Relaxed surfaces of La3ScO (Pm-3m)

Miller indices refer to the conventional cell with roughly a = 5.1 Å. A slab's termination, or an adsorbate's site, needn't be the most stable one. Unless it was free, the lattice is the bulk crystal's, which may come from another functional.

A (100) slab (6 La, 2 O and 2 Sc atoms), relaxed in RPBE with the first 5 atoms held:
10
Lattice="5.1828 0 0 0 5.1828 0 0 0 23.4142" pbc="T T F"
O 2.591 2.591 6.545
La 2.591 0 6.615
La 0 2.591 6.615
Sc 0 0 9.161
La 2.591 2.591 9.161
La 2.591 0 11.786
La 0 2.591 11.786
O 2.591 2.591 11.794
Sc 0 0 14.11
La 2.591 2.591 14.209

A (100) slab with N added as an adsorbate (6 La, 1 N, 2 O and 2 Sc atoms), relaxed in RPBE with the first 5 atoms held:
11
Lattice="5.1828 0 0 0 5.1828 0 0 0 23.4142" pbc="T T F"
La 2.591 2.591 6.74
Sc 0 0 6.832
La 2.591 0 9.161
La 0 2.591 9.161
O 2.591 2.591 9.161
La 2.591 2.59 11.654
Sc 0 0.001 11.945
N 0 5.171 14.015
O 2.591 2.589 14.327
La 0 2.591 14.383
La 2.591 5.181 14.382

A (100) slab with N added as an adsorbate (6 La, 1 N, 2 O and 2 Sc atoms), relaxed in RPBE with the first 5 atoms held:
11
Lattice="5.1828 0 0 0 5.1828 0 0 0 23.4142" pbc="T T F"
O 2.591 2.591 6.545
La 2.591 0 6.615
La 0 2.591 6.615
Sc 0 0 9.161
La 2.591 2.591 9.161
La 0.039 2.587 11.709
La 2.575 0.001 11.855
O 2.606 2.592 11.984
N 3.059 5.078 14.327
La 2.647 2.614 14.429
Sc 5.036 5.167 14.351

A (100) slab with OH added as an adsorbate (1 H, 6 La, 3 O and 2 Sc atoms), relaxed in RPBE with the first 5 atoms held:
12
Lattice="5.1828 0 0 0 5.1828 0 0 0 23.4142" pbc="T T F"
O 2.591 2.591 6.545
La 2.591 0 6.615
La 0 2.591 6.615
Sc 0 0 9.161
La 2.591 2.591 9.161
La 2.592 0.002 11.751
La 5.182 2.594 11.758
O 2.568 2.613 11.865
Sc 5.074 0.097 14.262
La 2.697 2.496 14.274
O 4.1 0.997 15.842
H 4.615 1.416 16.552
